Relaxed point defects in Lu2O2Te (Pnma)

Each is one defect in a periodic cell, named by the atoms that it adds and removes. Nearby atoms may have rearranged, and its site needn't be the most stable one. Unless it was free, the lattice is the bulk crystal's, which may come from another functional.

One O vacancy (Lu32O31Te16, charge +2), loosely relaxed in r2SCAN:
79
Lattice="0 7.9925 -7.5269 0 -7.9925 -7.5269 -12.7218 0 0" pbc="T T T"
Lu -11.716 0.998 -14.081
Lu -5.158 0.993 -12.445
Te -9.845 -1.004 -12.276
Lu -5.314 -2.976 -12.232
Lu -1.074 -1.008 -12.193
O -0.175 0.999 -12.242
Lu -1.077 3.004 -12.193
O -6.31 -0.842 -12.056
O -6.309 2.83 -12.054
Lu -11.668 -2.995 -10.396
O -6.457 -3.03 -10.361
Lu -11.674 0.998 -10.404
O -12.573 -4.997 -10.338
Te -2.911 -2.993 -10.329
Lu -7.548 -1.209 -10.283
O -12.598 -0.997 -10.341
Te -3.01 0.998 -10.311
O -12.6 2.994 -10.341
Lu -7.547 3.198 -10.283
Te -2.908 4.988 -10.329
O -6.208 -0.895 -8.589
Te -9.132 1.005 -8.636
O -6.209 2.888 -8.588
Te -9.253 -6.998 -8.459
O -0.063 -6.993 -8.462
O -6.223 -4.995 -8.488
Lu -1.034 -4.996 -8.511
Te -9.257 -3.029 -8.459
O -0.064 -2.995 -8.463
Lu -1.034 -1.003 -8.503
O -0.053 0.998 -8.469
Lu -1.034 3 -8.502
Te -9.258 5.011 -8.461
O -0.065 4.992 -8.461
Lu -5.299 -2.996 -8.433
Lu -5.299 4.988 -8.432
Lu -5.135 0.996 -8.194
O -6.456 -6.998 -6.605
O -12.687 -4.995 -6.598
Lu -7.41 -5.027 -6.616
Te -3.479 -4.984 -6.582
Lu -11.705 -2.999 -6.552
O -12.661 -0.992 -6.606
Lu -7.389 -1.002 -6.61
Te -3.466 -1.015 -6.556
Lu -11.67 0.998 -6.563
O -12.662 2.989 -6.606
Lu -7.391 2.994 -6.608
Te -3.468 3.003 -6.566
Lu -11.705 4.995 -6.55
O -12.686 6.991 -6.598
Lu -7.413 7.016 -6.617
Te -3.479 6.977 -6.585
O -6.484 -3.024 -6.545
O -6.479 0.996 -6.517
O -6.484 5.014 -6.544
Te -9.809 -0.988 -4.753
Te -9.807 2.981 -4.76
Te -9.851 -4.986 -4.745
Lu -5.317 -3.025 -4.705
O -0.15 -2.995 -4.72
O -6.27 -1.015 -4.678
Lu -1.047 -0.991 -4.664
Lu -5.297 0.995 -4.681
O -0.112 0.999 -4.736
O -6.269 3.006 -4.678
Lu -1.05 2.989 -4.665
O -0.151 4.991 -4.72
Lu -11.671 -3 -2.867
Lu -11.651 0.999 -2.862
O -6.459 -2.972 -2.833
O -12.572 -0.998 -2.811
Lu -7.419 -0.974 -2.792
O -6.433 0.994 -2.835
Te -2.872 0.998 -2.817
Lu -7.416 2.964 -2.792
O -6.225 -1.008 -0.961
Lu -1.033 -0.998 -0.984
Lu -5.283 0.994 -0.948

One O vacancy (Lu32O31Te16, charge +1, atomic moments summing to 0.4 μB), loosely relaxed in r2SCAN:
79
Lattice="0 7.9925 -7.5269 0 -7.9925 -7.5269 -12.7218 0 0" pbc="T T T"
Te -3.483 -1.007 -14.103
Lu -11.701 0.997 -14.085
O -6.482 0.995 -14.102
Te -9.836 -1.008 -12.266
Lu -5.251 0.995 -12.335
Lu -1.073 -1.005 -12.194
O -0.157 0.998 -12.247
Lu -1.072 3.002 -12.194
O -6.3 -0.934 -12.145
O -6.301 2.924 -12.144
Lu -11.66 -2.998 -10.391
O -6.444 -3.006 -10.361
Lu -11.661 0.998 -10.398
O -12.58 -4.997 -10.335
Lu -7.411 -5.009 -10.319
Te -2.91 -3.003 -10.335
Lu -7.463 -1.09 -10.297
O -12.589 -0.999 -10.338
Te -2.942 0.997 -10.334
O -12.589 2.995 -10.338
Lu -7.463 3.08 -10.296
Te -2.907 5 -10.336
Te -9.202 0.998 -8.551
Te -9.252 -6.99 -8.46
O -0.069 -6.994 -8.46
O -6.226 -4.993 -8.484
Lu -1.043 -4.995 -8.508
Te -9.245 -2.996 -8.483
O -0.064 -2.997 -8.459
O -6.211 -0.953 -8.524
Lu -1.037 -1 -8.503
O -0.048 0.998 -8.46
O -6.21 2.944 -8.524
Lu -1.037 2.997 -8.503
Te -9.246 4.993 -8.481
O -0.065 4.993 -8.458
Lu -5.297 -6.997 -8.445
Lu -5.289 -2.999 -8.433
Lu -5.287 4.99 -8.433
Lu -5.214 0.995 -8.302
O -12.674 -4.995 -6.601
Lu -7.423 -5.007 -6.619
Te -3.483 -4.995 -6.575
Lu -11.687 -2.999 -6.556
O -6.485 -3.009 -6.557
O -12.656 -0.995 -6.604
Lu -7.418 -1.002 -6.614
Te -3.47 -1.021 -6.567
Lu -11.665 0.998 -6.556
O -12.658 2.991 -6.603
Lu -7.417 2.994 -6.614
Te -3.468 3.014 -6.566
Lu -11.69 4.994 -6.555
O -6.484 5 -6.558
O -12.675 6.99 -6.601
Lu -7.423 6.999 -6.62
O -6.494 0.995 -6.538
Te -9.837 -4.988 -4.737
Lu -5.312 -3.014 -4.717
O -0.139 -2.996 -4.722
Te -9.818 -1 -4.73
O -6.284 -1.013 -4.683
Lu -1.059 -0.997 -4.666
Lu -5.313 0.994 -4.704
O -0.124 0.998 -4.729
Te -9.818 2.993 -4.73
O -6.283 3.003 -4.683
Lu -1.06 2.992 -4.665
Lu -5.312 5.004 -4.719
O -0.142 4.992 -4.722
Lu -11.66 -2.998 -2.862
Lu -11.653 0.998 -2.86
O -6.444 -2.996 -2.832
O -12.58 -0.999 -2.808
Lu -7.411 -0.992 -2.791
O -6.433 0.996 -2.832
Te -2.891 0.996 -2.814
O -6.225 -1.008 -0.957
Lu -1.044 -1 -0.98

One Te vacancy (Lu32O32Te15, charge +2), loosely relaxed in r2SCAN:
79
Lattice="0 7.9925 -7.5269 0 -7.9925 -7.5269 -12.7218 0 0" pbc="T T T"
Lu -11.705 0.996 -14.111
O -6.486 0.996 -14.072
O -0.188 0.997 -12.284
Te -9.807 -0.961 -12.173
O -6.236 -1.009 -12.216
Lu -1.101 -1.021 -12.222
Lu -5.31 0.994 -12.241
Te -9.814 2.952 -12.182
O -6.235 3.002 -12.216
Lu -11.715 0.999 -10.517
Lu -11.696 -2.985 -10.397
O -6.378 -3.023 -10.379
Lu -7.344 -1.078 -10.376
O -12.613 -0.987 -10.368
O -12.615 2.984 -10.369
Lu -7.345 3.073 -10.377
O -12.588 -4.99 -10.329
Lu -7.379 -5.005 -10.331
Te -2.871 -2.989 -10.326
O -6.558 0.998 -10.338
Te -2.911 0.998 -10.291
Te -2.865 4.98 -10.322
O -0.094 -6.995 -8.454
O -6.247 -5 -8.483
Lu -1.051 -4.981 -8.496
O -0.071 -2.971 -8.454
Te -9.288 -2.778 -8.483
O -6.279 -1.009 -8.484
Lu -1.009 -0.97 -8.5
O -12.564 0.997 -8.471
O -6.278 3.004 -8.485
Lu -1.008 2.965 -8.499
Te -9.277 4.767 -8.474
O -0.071 4.966 -8.453
Lu -5.304 -6.996 -8.433
Lu -5.286 -3.009 -8.429
Lu -5.367 0.998 -8.424
Lu -5.283 5.003 -8.428
O -12.649 -4.985 -6.607
Lu -7.396 -5.009 -6.605
Te -3.463 -5.004 -6.595
Lu -11.71 -2.979 -6.55
O -6.458 -3.03 -6.553
Lu -7.363 -1.078 -6.562
O -12.691 -0.979 -6.573
Te -3.477 -0.988 -6.612
O -6.646 0.997 -6.595
O -12.69 2.974 -6.573
Te -3.476 2.986 -6.612
Lu -7.363 3.071 -6.562
O -6.458 5.023 -6.554
O -12.649 6.979 -6.606
Lu -7.396 7.002 -6.608
Te -3.467 6.997 -6.591
Lu -11.709 4.973 -6.55
Lu -11.725 0.997 -6.444
Te -9.82 -0.952 -4.777
Lu -5.322 0.995 -4.763
Te -9.817 2.95 -4.779
Lu -1.101 -4.977 -4.695
Lu -5.236 -2.997 -4.743
O -0.158 -2.995 -4.727
O -6.254 -1.011 -4.687
O -0.181 0.997 -4.693
O -6.253 3.004 -4.688
Lu -5.238 4.99 -4.742
O -0.158 4.989 -4.727
Lu -1.111 -1.012 -4.643
Lu -1.109 3.007 -4.643
Lu -11.696 -3.012 -2.869
O -6.376 -2.976 -2.852
O -6.427 0.997 -2.856
O -12.591 -1.008 -2.802
Lu -7.38 -0.993 -2.803
Lu -11.69 0.997 -2.833
Te -2.909 1.002 -2.818
O -6.246 -1 -0.956
Lu -1.051 -1.015 -0.967
Te -9.27 1.002 -0.951

One Te vacancy (Lu32O32Te15, charge +1, atomic moments summing to 0.3 μB), loosely relaxed in r2SCAN:
79
Lattice="0 7.9925 -7.5269 0 -7.9925 -7.5269 -12.7218 0 0" pbc="T T T"
Te -3.468 -1.003 -14.102
Lu -11.691 0.996 -14.089
O -6.488 0.997 -14.087
Lu -5.314 0.996 -12.251
Te -9.815 -0.996 -12.212
O -6.271 -1.005 -12.215
Lu -1.074 -1.003 -12.197
O -0.137 0.997 -12.243
Te -9.816 2.991 -12.213
O -6.27 2.997 -12.215
Lu -1.073 2.998 -12.197
Lu -11.68 -2.994 -10.39
O -6.407 -3.006 -10.372
Lu -7.388 -1.038 -10.352
Lu -11.645 0.997 -10.428
O -6.512 0.997 -10.352
Lu -7.387 3.032 -10.352
O -12.59 -4.995 -10.335
Lu -7.393 -4.998 -10.323
Te -2.889 -2.988 -10.333
O -12.588 -0.992 -10.343
Te -2.907 1 -10.303
O -12.587 2.986 -10.343
Te -2.89 4.98 -10.333
O -0.075 -6.995 -8.454
O -6.232 -4.996 -8.486
Lu -1.049 -4.993 -8.499
O -0.072 -2.988 -8.454
Te -9.274 -2.877 -8.479
O -6.274 -0.998 -8.485
Lu -1.028 -0.986 -8.501
O -12.669 0.997 -8.464
O -6.272 2.993 -8.484
Lu -1.025 2.981 -8.5
Te -9.272 4.87 -8.478
O -0.072 4.983 -8.453
Lu -5.291 -6.995 -8.434
Lu -5.292 -2.999 -8.432
Lu -5.344 0.997 -8.431
Lu -5.292 4.993 -8.432
O -12.654 -4.994 -6.601
Lu -7.41 -5.001 -6.618
Te -3.467 -4.997 -6.577
Lu -11.699 -2.99 -6.554
O -6.479 -3.011 -6.563
O -12.665 -0.987 -6.594
Lu -7.406 -1.039 -6.59
Te -3.481 -0.987 -6.6
O -6.587 0.997 -6.585
O -12.663 2.981 -6.593
Lu -7.404 3.034 -6.59
Te -3.48 2.981 -6.602
Lu -11.698 4.985 -6.555
O -6.479 5.006 -6.562
O -12.655 6.988 -6.601
Lu -7.409 6.995 -6.618
Lu -11.664 0.996 -6.521
Lu -5.28 -2.999 -4.739
O -0.147 -2.997 -4.723
Te -9.82 -0.989 -4.741
O -6.282 -1.006 -4.693
Lu -1.081 -1 -4.665
Lu -5.324 0.997 -4.749
O -0.138 0.997 -4.729
Te -9.82 2.978 -4.74
O -6.281 3 -4.692
Lu -1.081 2.995 -4.666
Lu -5.279 4.993 -4.738
O -0.147 4.992 -4.724
Lu -11.68 -3.003 -2.862
Lu -11.677 0.997 -2.855
O -6.406 -2.993 -2.845
O -12.59 -1.002 -2.808
Lu -7.392 -1 -2.796
O -6.429 0.997 -2.846
Te -2.902 0.998 -2.835
O -6.231 -1.001 -0.959
Lu -1.05 -1.004 -0.972
Te -9.261 0.999 -0.957

One Lu vacancy (Lu31O32Te16, charge -3), loosely relaxed in r2SCAN:
79
Lattice="0 7.9925 -7.5269 0 -7.9925 -7.5269 -12.7218 0 0" pbc="T T T"
O -6.502 0.999 -14.098
Lu -11.691 0.999 -13.999
O -0.371 0.999 -12.463
Te -9.81 -0.997 -12.27
Lu -5.328 0.998 -12.261
O -6.292 -1.001 -12.214
O -6.292 2.998 -12.214
Lu -1.019 -0.957 -12.148
Lu -1.019 2.956 -12.148
O -6.441 -2.995 -10.369
Lu -11.682 -2.946 -10.379
O -6.452 0.999 -10.378
Te -2.944 1 -10.352
Lu -11.683 4.945 -10.378
O -12.584 -4.996 -10.332
Lu -7.398 -5 -10.321
Te -2.933 -3.022 -10.339
O -12.696 -1.113 -10.333
Lu -7.439 -0.988 -10.319
Lu -7.439 2.986 -10.32
O -12.696 3.113 -10.332
O -6.219 -4.995 -8.489
Lu -1 -4.99 -8.473
Te -9.238 -2.994 -8.493
O -6.21 -0.998 -8.501
Lu -1.011 -0.967 -8.526
Te -9.282 1.001 -8.47
Lu -5.3 0.999 -8.454
O -6.211 2.995 -8.501
Lu -1.01 2.968 -8.525
Te -9.238 4.989 -8.496
Lu -5.295 -6.994 -8.422
O -0.037 -6.992 -8.441
Lu -5.306 -2.998 -8.434
O -0.041 -3.026 -8.432
Lu -5.307 4.995 -8.434
O -0.041 5.027 -8.431
O -0.367 1 -8.194
O -12.609 -4.972 -6.61
Lu -7.428 -4.985 -6.615
Te -3.468 -4.988 -6.582
O -6.503 -2.985 -6.571
O -12.605 -1.037 -6.589
Lu -7.426 -0.962 -6.646
Te -3.456 -1.006 -6.561
Lu -11.714 1 -6.618
O -6.437 0.998 -6.562
O -12.604 3.036 -6.588
Lu -7.427 2.96 -6.646
Te -3.457 3.003 -6.562
O -6.505 4.982 -6.571
O -12.61 6.971 -6.609
Lu -7.429 6.983 -6.616
Te -3.469 6.982 -6.578
Lu -11.65 -3.01 -6.549
Lu -11.649 5.008 -6.548
Te -9.814 -4.995 -4.739
Lu -5.329 -2.993 -4.736
O -0.115 -2.98 -4.737
Te -9.802 -0.995 -4.69
O -6.288 -0.991 -4.688
Lu -1.017 -1.014 -4.688
Lu -5.291 0.998 -4.732
O -0.122 0.999 -4.731
Te -9.802 2.991 -4.689
O -6.288 2.987 -4.689
Lu -1.018 3.013 -4.688
Lu -5.33 4.99 -4.737
O -0.116 4.979 -4.737
Lu -11.665 1 -2.859
O -6.442 -3 -2.842
Te -2.933 -2.973 -2.811
O -12.584 -0.996 -2.805
Lu -7.399 -0.994 -2.794
O -6.402 0.999 -2.837
Te -2.888 1 -2.801
O -6.22 -1 -0.962
Te -9.24 1.002 -0.969
Lu -1.001 -1.001 -0.946

One Lu vacancy (Lu31O32Te16, charge -2, atomic moments summing to 0.6 μB), loosely relaxed in r2SCAN:
79
Lattice="0 7.9925 -7.5269 0 -7.9925 -7.5269 -12.7218 0 0" pbc="T T T"
Lu -11.74 1.001 -14.063
O -6.493 0.999 -14.103
O -0.364 0.999 -12.477
Te -9.79 -0.849 -12.255
Lu -5.315 0.999 -12.263
Te -9.788 2.839 -12.258
O -6.291 -1 -12.215
O -6.29 2.997 -12.215
Lu -1.022 -0.951 -12.146
Lu -1.022 2.95 -12.145
O -6.436 -2.993 -10.365
Lu -11.696 -2.949 -10.36
O -6.425 0.999 -10.368
Lu -11.695 4.948 -10.36
O -12.588 -4.996 -10.336
Lu -7.388 -4.996 -10.321
Te -2.923 -3.031 -10.345
O -12.692 -1.107 -10.332
Lu -7.399 -0.982 -10.307
Te -2.936 0.999 -10.347
Lu -7.399 2.98 -10.307
O -12.692 3.107 -10.331
O -0.081 -6.992 -8.465
O -6.222 -4.994 -8.487
Lu -1.027 -4.983 -8.491
Te -9.244 -3.006 -8.48
O -6.209 -0.995 -8.484
Lu -1.033 -0.958 -8.533
O -6.209 2.994 -8.484
Lu -1.033 2.957 -8.532
Te -9.244 5.004 -8.481
Lu -5.289 -6.993 -8.428
Lu -5.3 -2.998 -8.429
O -0.068 -3.017 -8.437
Te -9.226 0.998 -8.403
Lu -5.288 0.999 -8.432
Lu -5.299 4.996 -8.43
O -0.067 5.017 -8.437
O -0.375 1 -8.187
O -12.623 -4.969 -6.626
Lu -7.407 -4.995 -6.62
Te -3.477 -4.986 -6.577
Lu -11.677 -3.006 -6.568
O -6.504 -2.992 -6.57
O -12.608 -1.038 -6.594
Lu -7.418 -0.976 -6.63
Te -3.473 -1.011 -6.561
Lu -11.721 0.999 -6.628
O -6.457 0.998 -6.554
O -12.607 3.036 -6.594
Lu -7.418 2.973 -6.63
Te -3.473 3.013 -6.559
Lu -11.677 5.005 -6.567
O -6.504 4.989 -6.57
O -12.622 6.97 -6.625
Lu -7.407 6.992 -6.621
Te -3.477 6.984 -6.577
Lu -5.323 -2.992 -4.736
O -0.104 -2.989 -4.734
Te -9.784 -1.086 -4.698
O -6.287 -0.992 -4.684
Lu -1.014 -1.014 -4.692
Lu -5.295 0.999 -4.728
O -0.105 0.999 -4.732
O -6.286 2.989 -4.685
Lu -1.014 3.013 -4.693
Te -9.786 3.087 -4.698
Lu -5.324 4.989 -4.736
O -0.105 4.987 -4.734
Lu -11.681 1 -2.855
O -6.436 -3.002 -2.838
Te -2.922 -2.964 -2.817
O -12.587 -0.997 -2.809
Lu -7.388 -0.998 -2.794
O -6.408 0.999 -2.833
Te -2.885 0.998 -2.819
O -6.221 -1 -0.96
Lu -1.026 -1.009 -0.964
Te -9.246 0.998 -0.99

One interstitial O atom (Lu32O33Te16, charge -1, atomic moments summing to 0.7 μB), loosely relaxed in r2SCAN:
81
Lattice="0 7.9925 -7.5269 0 -7.9925 -7.5269 -12.7218 0 0" pbc="T T T"
Lu -11.646 1.004 -14.091
O -6.469 0.996 -14.085
Lu -1 -0.835 -12.35
Lu -1.007 2.849 -12.335
Te -9.791 -1.026 -12.195
O -6.29 -1.001 -12.206
Lu -5.324 0.998 -12.247
O -6.293 2.993 -12.207
O -12.599 1.007 -12.146
Lu -11.76 -2.994 -10.38
O -6.474 -3.003 -10.362
Te -2.952 -2.998 -10.35
O -6.446 0.997 -10.364
Te -2.908 0.998 -10.387
Lu -7.433 -5.003 -10.308
O -12.618 -0.981 -10.335
Lu -7.422 -1.002 -10.321
Lu -11.618 1.003 -10.296
O -12.617 2.988 -10.334
Lu -7.422 2.997 -10.321
Te -2.951 4.996 -10.347
O -6.239 -4.996 -8.488
Te -9.291 -3.003 -8.497
O -6.245 -0.996 -8.483
Lu -1.075 -1.022 -8.529
O -6.243 2.99 -8.483
Lu -1.073 3.029 -8.529
Te -9.287 4.99 -8.493
Lu -5.319 -6.994 -8.435
Lu -1 -5.191 -8.378
Lu -5.337 -2.998 -8.438
O -0.126 -3.008 -8.444
Te -9.259 1.001 -8.411
Lu -5.33 0.997 -8.44
O -0.116 1.002 -8.447
Lu -5.338 4.992 -8.442
O -0.12 5.011 -8.442
O -1.358 -7.026 -6.688
Lu -7.429 -5.002 -6.615
O -12.472 -4.943 -6.614
Te -3.511 -4.838 -6.576
O -6.528 -2.995 -6.562
Lu -11.69 -2.944 -6.569
O -12.715 -0.985 -6.605
Lu -7.438 -1 -6.624
Te -3.486 -0.947 -6.577
Lu -11.753 1.001 -6.559
O -6.501 0.997 -6.566
O -12.715 2.987 -6.605
Lu -7.437 2.995 -6.623
Te -3.486 2.958 -6.578
Lu -11.68 4.942 -6.569
O -6.525 4.988 -6.562
Te -3.499 6.821 -6.575
O -12.442 6.94 -6.617
Lu -7.427 6.997 -6.615
Te -9.795 -4.958 -4.676
Lu -5.351 -2.994 -4.721
O -0.179 -3.022 -4.744
Te -9.854 -1.002 -4.727
O -6.324 -0.992 -4.684
Lu -5.346 0.996 -4.726
O -0.192 1.003 -4.736
Te -9.851 3.007 -4.728
O -6.326 2.984 -4.684
Lu -5.354 4.984 -4.715
O -0.175 5.026 -4.748
Lu -1.085 -1.02 -4.641
Lu -1.084 3.027 -4.643
Lu -11.598 1.007 -2.967
Lu -11.759 -2.992 -2.851
O -6.47 -2.996 -2.838
O -12.623 -0.98 -2.814
Lu -7.431 -0.996 -2.783
O -6.433 0.997 -2.835
Te -2.916 0.999 -2.782
O -12.629 2.99 -2.815
O -12.478 1.01 -1.062
O -6.236 -1.001 -0.961
Te -9.199 0.999 -0.961
Lu -0.99 -0.791 -0.843

One interstitial Te atom (Lu32O32Te17, charge -2), loosely relaxed in r2SCAN:
81
Lattice="0 7.9925 -7.5269 0 -7.9925 -7.5269 -12.7218 0 0" pbc="T T T"
O -6.415 0.942 -14.104
Lu -11.612 0.957 -14.115
Te -9.836 -1.043 -12.256
Lu -5.237 0.845 -12.289
O -6.367 -1.068 -12.201
Lu -1.084 -0.958 -12.232
O -12.708 0.959 -12.234
Lu -0.95 2.924 -12.232
Lu -11.667 -3.004 -10.442
O -6.449 0.964 -10.439
Te -2.889 1.041 -10.379
Lu -7.332 2.978 -10.425
Te -2.89 -3.081 -10.312
O -6.435 -3.027 -10.297
O -12.626 -1.02 -10.341
Lu -7.447 -1.034 -10.321
Lu -11.671 0.956 -10.336
O -12.551 2.966 -10.282
Lu -11.71 5.007 -10.316
Lu -7.362 -5.035 -10.224
Te -2.923 5.018 -10.155
Lu -0.934 -4.956 -8.464
Te -9.216 -3.055 -8.472
O -12.644 -2.988 -8.483
Lu -1.069 -1.087 -8.48
O -6.294 -0.989 -8.503
Te -9.293 0.968 -8.471
Lu -5.393 1.037 -8.468
O -6.332 2.997 -8.505
Lu -1.081 2.982 -8.496
Te -9.287 4.988 -8.483
O -6.232 6.936 -8.484
O -6.03 -5.023 -8.439
Lu -5.226 -2.917 -8.404
O -0.116 0.949 -8.439
Lu -5.343 4.938 -8.387
O -0.132 5.001 -8.427
Te -2.722 -6.586 -6.883
Te -3.594 -0.503 -6.825
O -12.436 -5.015 -6.613
Lu -7.262 -5.022 -6.609
O -6.417 -2.995 -6.552
O -12.667 -1.043 -6.592
Lu -7.421 -1.023 -6.623
Lu -11.738 0.965 -6.554
O -6.602 1.002 -6.584
O -12.686 2.975 -6.606
Lu -7.525 2.972 -6.628
Te -3.517 2.983 -6.589
Lu -11.74 4.988 -6.568
O -12.666 6.997 -6.617
Lu -7.422 6.965 -6.621
Lu -11.613 -2.996 -6.537
O -6.607 4.939 -6.542
Te -2.741 -3.452 -6.297
Te -3.614 6.434 -6.311
Lu -5.362 1.009 -4.774
Te -9.708 -5.022 -4.738
O -6.063 -5.023 -4.737
O -0.003 -3.042 -4.674
Lu -5.239 -2.947 -4.711
Lu -1.159 -1.122 -4.719
Te -9.826 -1.016 -4.706
O -6.297 -0.997 -4.693
O -0.187 0.953 -4.75
O -6.402 2.945 -4.664
Te -9.855 2.987 -4.677
Lu -1.103 2.971 -4.679
Lu -5.406 4.892 -4.702
O -0.181 5.001 -4.744
Te -2.936 0.93 -3.01
O -6.428 -3.014 -2.864
Lu -11.699 0.954 -2.914
O -12.586 2.987 -2.857
O -12.674 -1.017 -2.808
Lu -7.394 -1.02 -2.794
O -6.413 0.965 -2.82
O -12.659 0.995 -0.981
Te -9.201 0.986 -0.963
Lu -1.141 -0.906 -0.934
Lu -5.23 0.901 -0.93

One interstitial Te atom (Lu32O32Te17, charge -1, atomic moments summing to 0.6 μB), loosely relaxed in r2SCAN:
81
Lattice="0 7.9925 -7.5269 0 -7.9925 -7.5269 -12.7218 0 0" pbc="T T T"
O -6.425 0.945 -14.097
Lu -11.626 0.964 -14.097
Lu -5.259 0.87 -12.265
Te -9.729 2.968 -12.253
O -6.34 -1.06 -12.21
Te -9.834 -1.032 -12.246
Lu -1.087 -0.967 -12.219
O -0.017 0.976 -12.223
Lu -0.964 2.96 -12.208
Lu -11.659 -3.01 -10.433
Te -2.904 -3.033 -10.387
O -6.438 0.966 -10.413
Lu -7.351 2.969 -10.409
O -6.428 -3.02 -10.323
O -12.621 -1.024 -10.339
Lu -7.43 -1.028 -10.321
Lu -11.668 0.958 -10.342
Te -2.894 1.005 -10.319
O -12.552 2.973 -10.286
Lu -11.68 4.997 -10.331
Te -2.907 4.982 -10.265
Lu -7.37 -5.02 -10.243
Lu -0.947 -4.999 -8.493
O -12.674 -3.011 -8.492
Te -9.215 -3.031 -8.475
Lu -1.073 -1.082 -8.492
O -6.263 -0.99 -8.495
Te -9.276 0.968 -8.475
O -6.309 2.974 -8.506
Lu -1.067 2.978 -8.49
Te -9.276 4.985 -8.475
O -6.244 6.934 -8.492
O -6.046 -5.02 -8.445
Lu -5.252 -2.936 -8.432
O -0.11 0.95 -8.442
Lu -5.356 1.018 -8.441
Lu -5.349 4.927 -8.424
O -0.115 5 -8.432
Te -2.804 -6.506 -6.656
O -12.486 -5.017 -6.613
Lu -7.287 -5.021 -6.614
Lu -11.627 -3.006 -6.554
O -6.428 -2.994 -6.562
O -12.68 -1.048 -6.602
Lu -7.427 -1.015 -6.623
Te -3.566 -0.564 -6.619
Lu -11.726 0.959 -6.56
O -6.576 1.001 -6.571
O -12.669 2.975 -6.605
Lu -7.507 2.971 -6.628
Te -3.502 2.983 -6.585
O -6.582 4.942 -6.563
Lu -11.723 4.989 -6.56
O -12.676 6.997 -6.606
Lu -7.426 6.963 -6.625
Te -2.817 -3.53 -6.513
Te -3.57 6.482 -6.496
O -6.085 -5.024 -4.733
O -0.021 -3.031 -4.684
Lu -5.267 -2.94 -4.72
Lu -1.107 -1.089 -4.695
Te -9.83 -1.012 -4.71
O -6.321 -0.995 -4.684
Lu -5.37 1.013 -4.743
O -0.174 0.951 -4.741
Te -9.84 2.98 -4.689
O -6.377 2.964 -4.668
Lu -1.087 2.973 -4.682
Lu -5.384 4.917 -4.73
O -0.172 4.996 -4.74
O -6.442 -3.019 -2.873
Lu -11.671 0.959 -2.902
Te -2.917 0.961 -2.919
O -12.577 2.976 -2.856
O -12.642 -1.02 -2.806
Lu -7.419 -1.019 -2.791
O -6.426 0.971 -2.808
Lu -1.098 -0.948 -0.951
O -12.681 0.98 -0.971
Te -9.212 0.987 -0.957
Lu -5.253 0.899 -0.922

One interstitial Lu atom (Lu33O32Te16, charge +3), loosely relaxed in r2SCAN:
81
Lattice="0 7.9925 -7.5269 0 -7.9925 -7.5269 -12.7218 0 0" pbc="T T T"
O -0.095 -0.963 -14.134
Lu -11.464 1.003 -14.059
O -6.505 0.998 -14.107
O -0.356 1.002 -12.398
Te -9.87 -0.993 -12.285
O -6.32 -1.007 -12.221
Lu -5.379 0.997 -12.244
O -6.318 3.001 -12.222
Lu -1.062 -1.175 -12.045
Lu -1.059 3.177 -12.048
Lu -11.544 -2.995 -10.393
O -6.455 -2.994 -10.367
Lu -11.66 1.001 -10.382
O -6.448 0.998 -10.366
Te -2.895 0.997 -10.375
O -12.53 -4.988 -10.327
Lu -7.416 -4.994 -10.324
Te -2.901 -2.99 -10.338
O -12.546 -0.994 -10.327
Lu -7.425 -0.991 -10.314
O -12.544 2.998 -10.329
Lu -7.424 2.987 -10.315
Te -2.901 5.001 -10.334
Lu -1.037 -4.769 -8.637
Lu -1.038 6.769 -8.64
Lu -5.357 -6.995 -8.461
O -6.225 -4.989 -8.489
Te -9.233 -3.001 -8.461
Lu -5.344 -2.967 -8.456
O -12.716 -2.935 -8.475
O -6.238 -0.986 -8.496
Lu -1.019 -0.961 -8.47
Te -9.269 1 -8.517
O -0.042 1.002 -8.455
O -6.239 2.982 -8.496
Lu -1.017 2.964 -8.472
O -12.715 4.939 -8.475
Te -9.234 4.999 -8.459
Lu -5.344 4.962 -8.456
Lu -5.304 0.998 -8.433
O -0.249 -6.991 -8.324
Lu -1.632 -6.998 -6.654
Lu -7.414 -4.984 -6.632
O -0.085 -5.026 -6.607
Te -3.506 -4.878 -6.565
Lu -11.661 -2.986 -6.556
O -6.485 -2.989 -6.572
O -12.626 -0.991 -6.596
Lu -7.423 -0.99 -6.624
Te -3.45 -0.994 -6.571
Lu -11.632 1.002 -6.552
O -6.492 0.998 -6.57
O -12.626 2.996 -6.595
Lu -7.423 2.986 -6.623
Te -3.448 2.994 -6.572
Lu -11.661 4.989 -6.555
O -6.485 4.984 -6.572
Te -3.509 6.869 -6.563
Lu -7.414 6.98 -6.633
Te -9.868 -5 -4.755
Lu -5.359 -2.973 -4.72
O -0.075 -2.947 -4.701
Te -9.823 -1.005 -4.715
O -6.302 -0.994 -4.686
Lu -1.037 -0.973 -4.692
Lu -5.327 0.997 -4.734
O -0.113 1.001 -4.716
Te -9.822 3.005 -4.715
O -6.302 2.988 -4.686
Lu -1.037 2.976 -4.689
O -0.077 4.95 -4.701
Lu -5.36 4.967 -4.72
Lu -11.542 -2.995 -2.866
Lu -11.664 1.001 -2.866
O -6.455 -3.003 -2.841
O -12.531 -1.003 -2.801
Lu -7.415 -1.002 -2.797
O -6.447 0.998 -2.839
Te -2.884 0.994 -2.74
O -6.225 -1.009 -0.963
Te -9.28 1.001 -0.988
